Relaxed surfaces of YZrFe4 (F-43m)

Miller indices refer to the conventional cell with roughly a = 7.2 Å. A slab's termination, or an adsorbate's site, needn't be the most stable one. Unless it was free, the lattice is the bulk crystal's, which may come from another functional.

A (110) slab (16 Fe, 4 Y and 4 Zr atoms, net moment 32 μB), relaxed in r2SCAN:
24
Lattice="5.113 0 0 0 7.2309 0 0 0 25.5255" pbc="T T F"
Fe 0 2.784 7.856
Y 0 7.105 8.572
Zr 2.557 1.908 8.994
Fe 1.277 4.469 9.086
Fe 3.836 4.469 9.086
Fe 0 2.68 10.249
Fe 2.557 6.356 10.16
Fe 1.279 0.894 11.418
Fe 3.834 0.894 11.418
Zr 0 5.47 11.413
Y 2.557 3.634 11.569
Fe 2.557 6.338 12.737
Fe 0 2.723 12.789
Y 0 0.018 13.956
Zr 2.557 1.854 14.113
Fe 1.277 4.509 14.107
Fe 3.836 4.509 14.107
Fe 2.557 6.296 15.276
Fe 0 2.741 15.366
Fe 1.28 0.853 16.439
Fe 3.833 0.853 16.439
Zr 0 5.524 16.532
Y 2.557 3.489 16.953
Fe 2.557 6.399 17.67

A (110) slab with C added as an adsorbate (1 C, 32 Fe, 8 Y and 8 Zr atoms, net moment 63.9 μB), relaxed in r2SCAN with the first 26 atoms held:
49
Lattice="5.113 7.2309 0 -5.113 7.2309 0 0 0 25.5255" pbc="T T F"
Fe 0 2.784 6.606
Fe 0 10.014 6.606
Y 0 7.105 7.322
Y 0 14.335 7.322
Zr -2.557 9.139 7.744
Zr 2.557 9.139 7.744
Fe -1.277 4.469 7.836
Fe 1.277 4.469 7.836
Fe -1.277 11.7 7.836
Fe 1.277 11.7 7.836
Fe -2.557 6.356 8.91
Fe 2.557 6.356 8.91
Fe 0 2.68 8.999
Fe 0 9.911 8.999
Zr 0 5.47 10.163
Fe -3.834 8.125 10.168
Fe -1.279 8.125 10.168
Fe 1.279 8.125 10.168
Fe 3.834 8.125 10.168
Zr 0 12.701 10.163
Y -2.557 3.634 10.319
Y 2.557 3.634 10.319
Fe 0 2.723 11.539
Fe -2.557 6.338 11.487
Fe 2.557 6.338 11.487
Fe 0 9.953 11.539
Y 0 0.005 12.729
Y 0 7.258 12.737
Fe -1.275 4.541 12.836
Fe 1.275 4.541 12.836
Zr -2.573 9.09 12.875
Zr 2.573 9.09 12.875
Fe -1.281 11.734 12.869
Fe 1.281 11.734 12.869
Fe 0 2.719 13.937
Fe -2.575 6.309 14.055
Fe 2.575 6.309 14.055
Fe 0 9.983 14.123
Fe -1.288 8.078 15.219
Fe 1.288 8.078 15.219
Zr 0 5.473 15.3
Fe -3.882 8.143 15.267
Fe 3.882 8.143 15.267
Zr 0 12.716 15.302
C 0 2.483 15.771
Y -2.433 3.445 15.783
Y 2.433 3.445 15.783
Fe -2.563 6.399 16.431
Fe 2.563 6.399 16.431

A (110) slab with O added as an adsorbate (32 Fe, 1 O, 8 Y and 8 Zr atoms, net moment 63.9 μB), relaxed in r2SCAN with the first 26 atoms held:
49
Lattice="5.113 7.2309 0 -5.113 7.2309 0 0 0 25.5255" pbc="T T F"
Fe 0 2.784 6.606
Fe 0 10.014 6.606
Y 0 7.105 7.322
Y 0 14.335 7.322
Zr -2.557 9.139 7.744
Zr 2.557 9.139 7.744
Fe -1.277 4.469 7.836
Fe 1.277 4.469 7.836
Fe -1.277 11.7 7.836
Fe 1.277 11.7 7.836
Fe -2.557 6.356 8.91
Fe 2.557 6.356 8.91
Fe 0 2.68 8.999
Fe 0 9.911 8.999
Zr 0 5.47 10.163
Fe -3.834 8.125 10.168
Fe -1.279 8.125 10.168
Fe 1.279 8.125 10.168
Fe 3.834 8.125 10.168
Zr 0 12.701 10.163
Y -2.557 3.634 10.319
Y 2.557 3.634 10.319
Fe 0 2.723 11.539
Fe -2.557 6.338 11.487
Fe 2.557 6.338 11.487
Fe 0 9.953 11.539
Y 0.004 7.251 12.695
Y 0 14.455 12.735
Fe 1.274 4.509 12.848
Zr -2.553 9.082 12.843
Fe -1.275 4.515 12.864
Zr 2.554 9.094 12.875
Fe -1.286 11.735 12.852
Fe 1.285 11.746 12.878
Fe -2.541 6.32 14.021
Fe 2.55 6.288 14.023
Fe 0.007 2.729 14.1
Fe -0.008 9.978 14.09
Fe -3.826 8.111 15.171
Fe -1.271 8.11 15.168
Fe 1.264 8.085 15.178
Fe 3.83 8.065 15.178
Zr -0.002 5.525 15.263
Zr 0.031 12.733 15.432
Y -2.562 10.717 15.682
Y 2.514 10.668 15.81
Fe -2.512 6.423 16.42
Fe 2.529 6.398 16.401
O 1.42 12.242 16.836

A (110) slab (32 Fe, 8 Y and 8 Zr atoms, net moment 63.8 μB), relaxed in r2SCAN with the first 26 atoms held:
48
Lattice="5.113 7.2309 0 -5.113 7.2309 0 0 0 25.5255" pbc="T T F"
Fe 0 2.784 6.606
Fe 0 10.014 6.606
Y 0 7.105 7.322
Y 0 14.335 7.322
Zr -2.557 9.139 7.744
Zr 2.557 9.139 7.744
Fe -1.277 4.469 7.836
Fe 1.277 4.469 7.836
Fe -1.277 11.7 7.836
Fe 1.277 11.7 7.836
Fe -2.557 6.356 8.91
Fe 2.557 6.356 8.91
Fe 0 2.68 8.999
Fe 0 9.911 8.999
Zr 0 5.47 10.163
Fe -3.834 8.125 10.168
Fe -1.279 8.125 10.168
Fe 1.279 8.125 10.168
Fe 3.834 8.125 10.168
Zr 0 12.701 10.163
Y -2.557 3.634 10.319
Y 2.557 3.634 10.319
Fe 0 2.723 11.539
Fe -2.557 6.338 11.487
Fe 2.557 6.338 11.487
Fe 0 9.953 11.539
Y 0 0.019 12.707
Y 0 7.251 12.707
Fe -1.277 4.511 12.857
Fe 1.277 4.511 12.856
Zr -2.557 9.085 12.863
Zr 2.556 9.086 12.863
Fe -1.278 11.74 12.857
Fe 1.278 11.741 12.857
Fe -2.556 6.295 14.026
Fe 2.556 6.294 14.025
Fe 0.001 2.742 14.115
Fe 0.001 9.974 14.116
Fe -3.834 8.087 15.189
Fe -1.282 8.087 15.186
Fe 1.279 8.087 15.187
Fe 3.832 8.085 15.188
Zr -0.001 5.522 15.281
Zr 0.001 12.754 15.282
Y -2.555 10.722 15.703
Y 2.554 10.722 15.704
Fe -2.554 6.402 16.422
Fe 2.556 6.402 16.421
